Relaxed structures: Fm-3m PbS(100) on Cmcm SnSe(010)

1 cell of PbS(100) on 1 of SnSe(010), with [01-1] along [001]; the film is strained by +1.2% and +0.6% in the plane and −0.1% along its normal. The learned potential PET-MAD placed the film on the substrate, for up to three pairs of terminations. DFT then relaxed up to 6 Å on each side of the interface, with the rest of the substrate held and the rest of the film rigid, and the same atoms of each slab alone.

The interface (8 Pb, 8 S, 8 Se and 8 Sn atoms), relaxed in r2SCAN+rVV10:
32
Lattice="4.2284 0 0 0 4.2553 0 0 0 57.6" pbc="T T F"
Sn 0.921 4.089 6.608
Se 3.192 2.057 6.854
Se 1.073 4.179 9.309
Sn 3.019 1.94 9.557
Sn 1.057 2.128 12.545
Se 3.171 0 12.791
Se 1.057 2.128 15.251
Sn 3.171 0 15.497
Sn 1.057 0 18.413
Se 3.171 2.128 18.66
Se 1.057 0 21.119
Sn 3.171 2.128 21.366
Sn 1.028 2.501 24.287
Se 3.143 0.118 24.57
Se 1.027 2.217 27.011
Sn 3.139 0.39 27.298
Pb 1.006 3.63 30.224
S 3.12 1.751 30.325
S 1.003 3.8 33.043
Pb 3.118 1.621 33.105
S 3.114 1.649 36.144
Pb 1 3.777 36.144
Pb 3.114 1.649 39.114
S 1 3.777 39.114
S 3.114 1.649 42.085
Pb 1 3.777 42.085
Pb 3.114 1.649 45.055
S 1 3.777 45.055
S 3.119 1.648 48.208
Pb 1.002 3.778 48.169
S 1.006 3.775 50.932
Pb 3.119 1.643 50.963

The strained slab of Fm-3m PbS(100) alone (8 Pb and 8 S atoms), relaxed in r2SCAN+rVV10:
16
Lattice="4.2284 0 0 0 4.2553 0 0 0 34.56" pbc="T T F"
Pb 0.989 3.648 6.913
S 3.106 1.68 6.951
Pb 3.106 1.609 9.721
S 0.996 3.749 9.68
S 3.101 1.601 12.827
Pb 0.987 3.729 12.827
Pb 3.101 1.601 15.797
S 0.987 3.729 15.797
S 3.101 1.601 18.768
Pb 0.987 3.729 18.768
Pb 3.101 1.601 21.739
S 0.987 3.729 21.739
S 3.106 1.599 24.891
Pb 0.989 3.73 24.852
Pb 3.106 1.595 27.647
S 0.993 3.727 27.615
